Relaxed structures: Ibam Ba2ZnAs2(110) on C2/m As2Te3(001)

3 cells of Ba2ZnAs2(110) on 5 of As2Te3(001), with [1-13] along [1-50]; the film is strained by +2.4% and −2.9% in the plane and +0.9% along its normal. The learned potential PET-MAD placed the film on the substrate, for up to three pairs of terminations. DFT then relaxed up to 6 Å on each side of the interface, with the rest of the substrate held and the rest of the film rigid, and the same atoms of each slab alone.

The interface (108 As, 48 Ba, 90 Te and 24 Zn atoms), relaxed in r2SCAN+rVV10:
270
Lattice="-10.0541 -7.3267 0 10.0541 -7.3267 0 0 0 67.2" pbc="T T F"
As -6.018 -7.676 6.78
As -1.996 -7.676 6.78
As 2.025 -7.676 6.78
As 6.047 -7.676 6.78
As 0.014 -0.349 6.78
Te 0.003 -12.551 7.628
Te -6.029 -5.224 7.628
Te -2.008 -5.224 7.628
Te 2.014 -5.224 7.628
Te 6.036 -5.224 7.628
Te -8.029 -8.746 8.218
Te -4.008 -8.746 8.218
Te 0.014 -8.746 8.218
Te 4.036 -8.746 8.218
Te 8.057 -8.746 8.218
As -8.047 -6.027 9.597
As -4.025 -6.027 9.597
As -0.003 -6.027 9.597
As 4.018 -6.027 9.597
As 8.04 -6.027 9.597
Te -2.01 -10.848 10.693
Te 2.012 -10.848 10.693
Te -4.021 -3.521 10.693
Te 0.001 -3.521 10.693
Te 4.022 -3.521 10.693
Te -0.002 -14.357 11.349
Te -6.034 -7.03 11.349
Te -2.012 -7.03 11.349
Te 2.009 -7.03 11.349
Te 6.031 -7.03 11.349
As 0 -11.829 12.445
As -6.032 -4.503 12.445
As -2.011 -4.503 12.445
As 2.011 -4.503 12.445
As 6.032 -4.503 12.445
Te -4.022 -9.211 13.905
Te 0 -9.211 13.905
Te 4.022 -9.211 13.905
Te -2.011 -1.884 13.905
Te 2.011 -1.884 13.905
Te -2.011 -12.734 14.377
Te 2.011 -12.734 14.377
Te -4.022 -5.407 14.377
Te 0 -5.407 14.377
Te 4.022 -5.407 14.377
As -2.011 -10.3 15.403
As 2.011 -10.3 15.403
As -4.022 -2.974 15.403
As 0 -2.974 15.403
As 4.022 -2.974 15.403
As 0 -14.109 16.657
As -6.032 -6.782 16.657
As -2.011 -6.782 16.657
As 2.011 -6.782 16.657
As 6.032 -6.782 16.657
Te -4.022 -11.675 17.683
Te 0 -11.675 17.683
Te 4.022 -11.675 17.683
Te -2.011 -4.349 17.683
Te 2.011 -4.349 17.683
Te -8.043 -7.872 18.155
Te -4.022 -7.872 18.155
Te 0 -7.872 18.155
Te 4.022 -7.872 18.155
Te 8.043 -7.872 18.155
As -2.011 -12.58 19.614
As 2.011 -12.58 19.614
As -4.022 -5.253 19.614
As 0 -5.253 19.614
As 4.022 -5.253 19.614
Te -6.032 -10.048 20.7
Te -2.011 -10.048 20.7
Te 2.011 -10.048 20.7
Te 6.032 -10.048 20.7
Te 0 -2.721 20.7
Te 0 -13.552 21.35
Te -6.032 -6.225 21.35
Te -2.011 -6.225 21.35
Te 2.011 -6.225 21.35
Te 6.032 -6.225 21.35
As -4.022 -11.02 22.435
As 0 -11.02 22.435
As 4.022 -11.02 22.435
As -2.011 -3.693 22.435
As 2.011 -3.693 22.435
Te -8.043 -8.401 23.895
Te -4.022 -8.401 23.895
Te 0 -8.401 23.895
Te 4.022 -8.401 23.895
Te 8.043 -8.401 23.895
Te -2.011 -11.924 24.366
Te 2.011 -11.924 24.366
Te -4.022 -4.597 24.366
Te 0 -4.597 24.366
Te 4.022 -4.597 24.366
As -6.033 -9.491 25.393
As -2.011 -9.491 25.393
As 2.011 -9.491 25.393
As 6.032 -9.491 25.393
As 0 -2.164 25.393
As 0 -13.299 26.647
As -6.032 -5.972 26.647
As -2.011 -5.972 26.647
As 2.011 -5.972 26.647
As 6.032 -5.972 26.647
Te -4.022 -10.866 27.673
Te 0 -10.866 27.673
Te 4.022 -10.866 27.673
Te -2.011 -3.539 27.673
Te 2.011 -3.539 27.673
Te -8.043 -7.062 28.145
Te -4.022 -7.062 28.145
Te 0 -7.062 28.145
Te 4.022 -7.062 28.145
Te 8.043 -7.062 28.145
As -2.011 -11.77 29.604
As 2.011 -11.77 29.604
As -4.022 -4.444 29.604
As 0 -4.443 29.604
As 4.022 -4.444 29.604
Te -6.039 -9.262 30.74
Te -2.008 -9.263 30.743
Te 1.963 -9.251 30.691
Te 0.045 -1.924 30.689
Te 6.029 -9.288 30.785
Te -0.001 -12.754 31.336
Te -6.039 -5.421 31.345
Te -2.006 -5.421 31.344
Te 2.01 -5.426 31.338
Te 6.032 -5.444 31.336
As -4.024 -10.269 32.409
As 0.049 -10.25 32.39
As 1.957 -2.921 32.389
As -2.147 -3.002 32.549
As 4.154 -10.33 32.552
Te -4.024 -7.538 33.615
Te -8.071 -7.511 33.792
Te 0.018 -7.512 33.796
Te 4.105 -7.46 34.003
Te 7.957 -7.463 33.995
Te -4.021 -3.608 34.395
Te 2.059 -11.155 34.503
Te -2.084 -10.978 34.497
Te -0.054 -3.825 34.494
Te 4.088 -3.653 34.503
As 2.022 -8.669 35.153
As -6.003 -8.501 35.226
As -2.049 -8.5 35.233
As -0.017 -1.34 35.153
As 6.023 -7.813 36.091
Ba -0.289 -13.071 36.612
Ba 2.258 -5.742 36.609
Ba -4.047 -5.979 36.848
As 6.009 -5.965 37.541
As -7.314 -5.986 37.709
As -0.779 -5.983 37.705
Ba -4.048 -10.101 38.129
Ba 2.765 -10.079 38.211
Ba -0.807 -2.751 38.204
As -0.653 -10.806 38.828
As 2.613 -3.478 38.826
As -4.048 -3.484 38.948
Zn -2.219 -12.663 39.387
Zn 4.178 -5.333 39.39
Zn 1.058 -12.6 39.483
Zn -5.735 -5.315 39.52
Zn -2.359 -5.314 39.519
Zn 0.903 -5.271 39.479
As -4.046 -7.246 40.041
As 2.627 -7.221 39.964
As 9.388 -7.222 39.965
Ba -7.402 -7.942 40.364
Ba -0.693 -7.941 40.361
Ba 6.007 -7.891 40.405
As 6.007 -4.64 41.09
As 2.645 -11.976 41.378
As -0.685 -4.648 41.376
Ba -0.697 -11.95 42.134
Ba -4.049 -4.624 42.134
Ba 2.654 -4.624 42.134
Ba -4.046 -9.014 42.859
Ba 2.656 -9.014 42.859
Ba -0.695 -1.687 42.859
As -7.399 -9.009 43.712
As -0.696 -9.009 43.712
As 6.006 -9.009 43.712
Ba -7.4 -5.768 44.529
Ba -0.697 -5.768 44.529
Ba 6.006 -5.768 44.529
As -0.697 -13.792 44.989
As -4.048 -6.465 44.989
As 2.655 -6.465 44.989
Zn -5.721 -8.342 45.582
Zn -2.375 -8.339 45.589
Zn 0.982 -8.342 45.582
Zn 4.328 -8.339 45.589
Zn 7.684 -8.342 45.582
Zn 0.976 -1.012 45.589
As -4.047 -10.216 46.183
As 2.656 -10.216 46.183
As -0.696 -2.889 46.183
Ba -0.696 -10.911 46.642
Ba -4.048 -3.584 46.642
Ba 2.655 -3.584 46.642
As -7.398 -7.673 47.459
As -0.696 -7.673 47.459
As 6.007 -7.673 47.459
Ba -4.049 -7.668 48.313
Ba 2.654 -7.668 48.313
Ba 9.357 -7.668 48.313
Ba 2.656 -12.058 49.038
Ba -0.695 -4.732 49.038
Ba 6.008 -4.732 49.038
As -0.696 -12.053 49.891
As -4.048 -4.726 49.891
As 2.655 -4.726 49.891
Ba -7.4 -8.812 50.707
Ba -0.697 -8.812 50.707
Ba 6.006 -8.812 50.707
As -4.048 -9.51 51.168
As 2.655 -9.51 51.168
As -0.697 -2.183 51.168
Zn -2.375 -11.383 51.767
Zn 0.982 -11.386 51.761
Zn 4.328 -11.383 51.767
Zn -2.37 -4.06 51.761
Zn 0.976 -4.056 51.767
Zn 4.333 -4.06 51.761
As -7.398 -5.933 52.362
As -0.696 -5.933 52.362
As 6.007 -5.933 52.362
Ba -0.696 -13.955 52.821
Ba -4.048 -6.629 52.821
Ba 2.655 -6.629 52.821
As -0.696 -10.718 53.638
As -4.047 -3.391 53.638
As 2.656 -3.391 53.638
Ba -4.049 -10.712 54.492
Ba 2.654 -10.712 54.492
Ba -0.697 -3.385 54.492
Ba -7.398 -7.776 55.216
Ba -0.695 -7.776 55.216
Ba 6.008 -7.776 55.216
As -4.051 -7.746 56.035
As 2.652 -7.746 56.035
As 9.354 -7.746 56.035
Ba -0.699 -11.742 56.98
Ba -4.05 -4.415 56.98
Ba 2.653 -4.415 56.98
As 2.653 -12.491 57.365
As -0.698 -5.165 57.365
As 6.005 -5.165 57.365
Zn -9.125 -7.035 57.86
Zn -5.679 -7.034 57.865
Zn -2.422 -7.035 57.86
Zn 1.023 -7.034 57.865
Zn 4.28 -7.035 57.86
Zn 7.726 -7.034 57.865
As -7.404 -8.849 58.513
As -0.701 -8.849 58.513
As 6.002 -8.849 58.513
Ba -4.049 -9.551 58.933
Ba 2.654 -9.551 58.933
Ba -0.697 -2.224 58.933
As -0.699 -13.73 59.756
As -4.05 -6.404 59.756
As 2.653 -6.404 59.756
Ba -7.406 -6.421 60.435
Ba -0.703 -6.421 60.435
Ba 6 -6.421 60.435

The strained slab of Ibam Ba2ZnAs2(110) alone (48 As, 48 Ba and 24 Zn atoms), relaxed in r2SCAN+rVV10:
120
Lattice="-10.0541 -7.3267 0 10.0541 -7.3267 0 0 0 38.4" pbc="T T F"
Ba -0.699 -13.32 7.446
Ba -4.05 -5.993 7.446
Ba 2.652 -5.993 7.446
As -7.399 -6.002 8.115
As -0.697 -6.002 8.115
As 6.006 -6.002 8.115
Ba -4.049 -10.176 8.948
Ba 2.654 -10.176 8.948
Ba -0.697 -2.85 8.948
As -0.697 -10.871 9.361
As -4.048 -3.544 9.361
As 2.654 -3.544 9.361
Zn -2.41 -12.687 10.003
Zn 1.016 -12.688 10.001
Zn -5.761 -5.36 10.003
Zn -2.336 -5.361 10.001
Zn 0.942 -5.36 10.003
Zn 4.367 -5.361 10.001
As -4.048 -7.252 10.511
As 2.654 -7.252 10.511
As 9.357 -7.252 10.511
Ba -7.399 -7.965 10.874
Ba -0.696 -7.965 10.874
Ba 6.006 -7.965 10.874
As 2.655 -11.992 11.85
As -0.697 -4.666 11.85
As 6.006 -4.666 11.85
Ba -0.695 -11.956 12.659
Ba -4.047 -4.629 12.659
Ba 2.656 -4.629 12.659
Ba -4.045 -9.02 13.384
Ba 2.658 -9.02 13.384
Ba -0.693 -1.693 13.384
As -7.397 -9.014 14.238
As -0.694 -9.014 14.238
As 6.008 -9.014 14.238
Ba -7.398 -5.774 15.054
Ba -0.695 -5.774 15.054
Ba 6.008 -5.774 15.054
As -0.695 -13.798 15.514
As -4.046 -6.471 15.514
As 2.656 -6.471 15.514
Zn -5.719 -8.348 16.107
Zn -2.373 -8.345 16.114
Zn 0.983 -8.348 16.107
Zn 4.33 -8.345 16.114
Zn 7.686 -8.348 16.107
Zn 0.978 -1.018 16.114
As -4.045 -10.221 16.708
As 2.657 -10.221 16.708
As -0.694 -2.895 16.708
Ba -0.694 -10.917 17.168
Ba -4.046 -3.59 17.168
Ba 2.657 -3.59 17.168
As -7.396 -7.679 17.984
As -0.694 -7.679 17.984
As 6.009 -7.679 17.984
Ba -4.047 -7.674 18.838
Ba 2.656 -7.674 18.838
Ba 9.359 -7.674 18.838
Ba 2.658 -12.064 19.563
Ba -0.693 -4.738 19.563
Ba 6.009 -4.738 19.563
As -0.694 -12.059 20.416
As -4.046 -4.732 20.416
As 2.657 -4.732 20.416
Ba -7.398 -8.818 21.233
Ba -0.695 -8.818 21.233
Ba 6.008 -8.818 21.233
As -4.046 -9.516 21.693
As 2.656 -9.516 21.693
As -0.695 -2.189 21.693
Zn -2.373 -11.389 22.293
Zn 0.983 -11.392 22.286
Zn 4.33 -11.389 22.293
Zn -2.368 -4.066 22.286
Zn 0.978 -4.062 22.293
Zn 4.335 -4.066 22.286
As -7.397 -5.939 22.887
As -0.694 -5.939 22.887
As 6.009 -5.939 22.887
Ba -0.694 -13.961 23.346
Ba -4.046 -6.634 23.346
Ba 2.657 -6.634 23.346
As -0.694 -10.724 24.163
As -4.045 -3.397 24.163
As 2.658 -3.397 24.163
Ba -4.047 -10.718 25.017
Ba 2.656 -10.718 25.017
Ba -0.695 -3.391 25.017
Ba -7.396 -7.782 25.741
Ba -0.693 -7.782 25.741
Ba 6.009 -7.782 25.741
As -4.049 -7.752 26.56
As 2.653 -7.752 26.56
As 9.356 -7.752 26.56
Ba -0.697 -11.748 27.506
Ba -4.048 -4.421 27.506
Ba 2.655 -4.421 27.506
As 2.655 -12.497 27.89
As -0.696 -5.17 27.89
As 6.007 -5.17 27.89
Zn -9.123 -7.041 28.385
Zn -5.678 -7.04 28.39
Zn -2.421 -7.041 28.385
Zn 1.025 -7.04 28.39
Zn 4.282 -7.041 28.385
Zn 7.728 -7.04 28.39
As -7.402 -8.854 29.038
As -0.699 -8.854 29.038
As 6.004 -8.854 29.038
Ba -4.047 -9.557 29.458
Ba 2.656 -9.557 29.458
Ba -0.695 -2.23 29.458
As -0.697 -13.736 30.281
As -4.048 -6.409 30.281
As 2.655 -6.409 30.281
Ba -7.404 -6.427 30.96
Ba -0.701 -6.427 30.96
Ba 6.002 -6.427 30.96
